Relaxed crystal structures

Na2LiRhH4 (Cmcm), relaxed in r2SCAN:
{"group": "Cmcm", "cell": {"a": 4.273, "b": 9.109, "c": 9.888}, "sites": [["Na", "8f", 0, 0.1642, 0.0773], ["Li", "4c", 0, 0.4816, 0.25], ["Rh", "4c", 0, 0.7945, 0.25], ["H", "8f", 0, 0.0738, 0.6356], ["H", "8f", 0, 0.3363, 0.6301]]}

LiCa2RhH5 (P4/mmm), relaxed in r2SCAN:
{"group": "P4/mmm", "cell": {"a": 5.05, "c": 3.773}, "sites": [["Rh", "1a", 0, 0, 0], ["Li", "1c", 0.5, 0.5, 0], ["Ca", "2e", 0, 0.5, 0.5], ["H", "4j", 0.2371, 0.2371, 0], ["H", "1d", 0.5, 0.5, 0.5]]}

K2LiRhH6 (Fm-3m), relaxed in r2SCAN:
{"group": "Fm-3m", "cell": {"a": 7.816}, "sites": [["Rh", "4a", 0, 0, 0], ["Li", "4b", 0.5, 0.5, 0.5], ["K", "8c", 0.25, 0.25, 0.25], ["H", "24e", 0.2155, 0, 0]]}

Li10Rh2H7 (P-3m1), relaxed in r2SCAN:
{"group": "P-3m1", "cell": {"a": 2.737, "c": 27.414}, "sites": [["H", "1a", 0, 0, 0], ["Li", "2d", "1/3", "2/3", 0.0422], ["H", "2d", "2/3", "1/3", 0.0844], ["Li", "2c", 0, 0, 0.1267], ["H", "2d", "1/3", "2/3", 0.1689], ["Li", "2d", "2/3", "1/3", 0.2111], ["H", "2c", 0, 0, 0.2536], ["Li", "2d", "1/3", "2/3", 0.2959], ["Rh", "2d", "2/3", "1/3", 0.375], ["Li", "2d", "1/3", "2/3", 0.4485]]}

Li4RhBeH4 (P4mm), relaxed in r2SCAN:
{"group": "P4mm", "cell": {"a": 2.806, "c": 42.911}, "sites": [["Be", "1b", 0.5, 0.5, 0], ["Rh", "1a", 0, 0, 0.0266], ["Be", "1b", 0.5, 0.5, 0.0594], ["Rh", "1a", 0, 0, 0.0912], ["Be", "1b", 0.5, 0.5, 0.1227], ["Rh", "1a", 0, 0, 0.1552], ["Be", "1b", 0.5, 0.5, 0.1862], ["Rh", "1a", 0, 0, 0.2181], ["H", "1a", 0, 0, 0.258], ["Li", "1b", 0.5, 0.5, 0.2573], ["H", "1b", 0.5, 0.5, 0.3047], ["Li", "1a", 0, 0, 0.3053], ["H", "1a", 0, 0, 0.3517], ["Li", "1b", 0.5, 0.5, 0.3518], ["H", "1b", 0.5, 0.5, 0.3984], ["Li", "1a", 0, 0, 0.3986], ["H", "1a", 0, 0, 0.4452], ["Li", "1b", 0.5, 0.5, 0.4454], ["H", "1b", 0.5, 0.5, 0.492], ["Li", "1a", 0, 0, 0.4922], ["H", "1a", 0, 0, 0.5388], ["Li", "1b", 0.5, 0.5, 0.539], ["H", "1b", 0.5, 0.5, 0.5856], ["Li", "1a", 0, 0, 0.5858], ["H", "1a", 0, 0, 0.6324], ["Li", "1b", 0.5, 0.5, 0.6326], ["H", "1b", 0.5, 0.5, 0.6792], ["Li", "1a", 0, 0, 0.6794], ["H", "1a", 0, 0, 0.726], ["Li", "1b", 0.5, 0.5, 0.7262], ["H", "1b", 0.5, 0.5, 0.7728], ["Li", "1a", 0, 0, 0.773], ["H", "1a", 0, 0, 0.8197], ["Li", "1b", 0.5, 0.5, 0.8199], ["H", "1b", 0.5, 0.5, 0.8665], ["Li", "1a", 0, 0, 0.8667], ["H", "1a", 0, 0, 0.9137], ["Li", "1b", 0.5, 0.5, 0.9136], ["H", "1b", 0.5, 0.5, 0.9613], ["Li", "1a", 0, 0, 0.9626]]}

Li18Rh4Be3H15 (I4mm), relaxed in r2SCAN:
{"group": "I4mm", "cell": {"a": 2.816, "c": 92.139}, "sites": [["Rh", "2a", 0, 0, 0], ["Rh", "2a", 0, 0, 0.0292], ["Rh", "2a", 0, 0, 0.0589], ["Rh", "2a", 0, 0, 0.0882], ["Be", "2a", 0, 0, 0.5146], ["Be", "2a", 0, 0, 0.5441], ["Be", "2a", 0, 0, 0.5735], ["H", "2a", 0, 0, 0.1068], ["Li", "2a", 0, 0, 0.6062], ["Li", "2a", 0, 0, 0.1285], ["H", "2a", 0, 0, 0.6286], ["H", "2a", 0, 0, 0.1504], ["Li", "2a", 0, 0, 0.6502], ["Li", "2a", 0, 0, 0.1719], ["H", "2a", 0, 0, 0.6722], ["H", "2a", 0, 0, 0.1939], ["Li", "2a", 0, 0, 0.6937], ["Li", "2a", 0, 0, 0.2155], ["H", "2a", 0, 0, 0.7157], ["H", "2a", 0, 0, 0.2375], ["Li", "2a", 0, 0, 0.7373], ["Li", "2a", 0, 0, 0.2591], ["H", "2a", 0, 0, 0.7593], ["H", "2a", 0, 0, 0.2811], ["Li", "2a", 0, 0, 0.7809], ["Li", "2a", 0, 0, 0.3027], ["H", "2a", 0, 0, 0.8029], ["H", "2a", 0, 0, 0.3247], ["Li", "2a", 0, 0, 0.8245], ["Li", "2a", 0, 0, 0.3462], ["H", "2a", 0, 0, 0.8465], ["H", "2a", 0, 0, 0.3682], ["Li", "2a", 0, 0, 0.868], ["Li", "2a", 0, 0, 0.3898], ["H", "2a", 0, 0, 0.89], ["H", "2a", 0, 0, 0.4122], ["Li", "2a", 0, 0, 0.9114], ["Li", "2a", 0, 0, 0.4342], ["Li", "2a", 0, 0, 0.9584], ["Li", "2a", 0, 0, 0.4827]]}

Li10Rh2H7 (Pmm2), relaxed in r2SCAN:
{"group": "Pmm2", "cell": {"a": 4.164, "b": 4.123, "c": 11.018}, "sites": [["Rh", "1a", 0, 0, 0.066], ["Rh", "1c", 0.5, 0, 0.9557], ["Li", "1d", 0.5, 0.5, 0.0906], ["Li", "1b", 0, 0.5, 0.9402], ["H", "1d", 0.5, 0.5, 0.2549], ["Li", "1c", 0.5, 0, 0.2351], ["Li", "1b", 0, 0.5, 0.2342], ["H", "1c", 0.5, 0, 0.423], ["H", "1b", 0, 0.5, 0.4207], ["Li", "1a", 0, 0, 0.4289], ["Li", "1d", 0.5, 0.5, 0.4205], ["H", "1a", 0, 0, 0.6047], ["H", "1d", 0.5, 0.5, 0.6045], ["Li", "1c", 0.5, 0, 0.5999], ["Li", "1b", 0, 0.5, 0.6043], ["H", "1c", 0.5, 0, 0.7983], ["H", "1b", 0, 0.5, 0.773], ["Li", "1a", 0, 0, 0.7859], ["Li", "1d", 0.5, 0.5, 0.7886]]}

Li10Rh2H7 (P4/mmm), relaxed in r2SCAN:
{"group": "P4/mmm", "cell": {"a": 2.914, "c": 22.12}, "sites": [["Li", "1a", 0, 0, 0], ["H", "1c", 0.5, 0.5, 0], ["H", "2g", 0, 0, 0.0896], ["Li", "2h", 0.5, 0.5, 0.0897], ["Li", "2g", 0, 0, 0.1785], ["H", "2h", 0.5, 0.5, 0.1798], ["H", "2g", 0, 0, 0.2686], ["Li", "2h", 0.5, 0.5, 0.2727], ["Rh", "2g", 0, 0, 0.3429], ["Li", "2h", 0.5, 0.5, 0.408], ["Li", "1b", 0, 0, 0.5]]}

Li10Rh2H7 (P-3m1), relaxed in PBEsol:
{"group": "P-3m1", "cell": {"a": 2.715, "c": 27.311}, "sites": [["H", "1a", 0, 0, 0], ["Li", "2d", "1/3", "2/3", 0.0422], ["H", "2d", "2/3", "1/3", 0.0844], ["Li", "2c", 0, 0, 0.1266], ["H", "2d", "1/3", "2/3", 0.1688], ["Li", "2d", "2/3", "1/3", 0.2109], ["H", "2c", 0, 0, 0.2534], ["Li", "2d", "1/3", "2/3", 0.2958], ["Rh", "2d", "2/3", "1/3", 0.375], ["Li", "2d", "1/3", "2/3", 0.4492]]}

Li10Rh2H7 (P3m1), relaxed in r2SCAN:
{"group": "P3m1", "cell": {"a": 2.731, "c": 27.452}, "sites": [["H", "1a", 0, 0, 0], ["Li", "1b", "1/3", "2/3", 0.0439], ["H", "1c", "2/3", "1/3", 0.0844], ["Li", "1a", 0, 0, 0.1283], ["H", "1b", "1/3", "2/3", 0.1687], ["Li", "1c", "2/3", "1/3", 0.2126], ["H", "1a", 0, 0, 0.2533], ["Li", "1b", "1/3", "2/3", 0.2973], ["Rh", "1c", "2/3", "1/3", 0.3752], ["Li", "1b", "1/3", "2/3", 0.4527], ["Rh", "1c", "2/3", "1/3", 0.5307], ["Li", "1b", "1/3", "2/3", 0.6049], ["Li", "1c", "2/3", "1/3", 0.7053], ["H", "1a", 0, 0, 0.7455], ["Li", "1b", "1/3", "2/3", 0.7907], ["H", "1c", "2/3", "1/3", 0.8311], ["Li", "1a", 0, 0, 0.8752], ["H", "1b", "1/3", "2/3", 0.9156], ["Li", "1c", "2/3", "1/3", 0.9596]]}

Li14Rh3Be2H11 (I4mm), relaxed in r2SCAN:
{"group": "I4mm", "cell": {"a": 2.821, "c": 70.633}, "sites": [["Rh", "2a", 0, 0, 0], ["Rh", "2a", 0, 0, 0.0385], ["Rh", "2a", 0, 0, 0.0764], ["Be", "2a", 0, 0, 0.519], ["Be", "2a", 0, 0, 0.5574], ["H", "2a", 0, 0, 0.1009], ["Li", "2a", 0, 0, 0.6], ["Li", "2a", 0, 0, 0.129], ["H", "2a", 0, 0, 0.6292], ["H", "2a", 0, 0, 0.1576], ["Li", "2a", 0, 0, 0.6572], ["Li", "2a", 0, 0, 0.1856], ["H", "2a", 0, 0, 0.686], ["H", "2a", 0, 0, 0.2144], ["Li", "2a", 0, 0, 0.714], ["Li", "2a", 0, 0, 0.2424], ["H", "2a", 0, 0, 0.7428], ["H", "2a", 0, 0, 0.2712], ["Li", "2a", 0, 0, 0.7708], ["Li", "2a", 0, 0, 0.2992], ["H", "2a", 0, 0, 0.7996], ["H", "2a", 0, 0, 0.3281], ["Li", "2a", 0, 0, 0.8276], ["Li", "2a", 0, 0, 0.356], ["H", "2a", 0, 0, 0.8565], ["H", "2a", 0, 0, 0.3854], ["Li", "2a", 0, 0, 0.8842], ["Li", "2a", 0, 0, 0.4141], ["Li", "2a", 0, 0, 0.9457], ["Li", "2a", 0, 0, 0.4775]]}
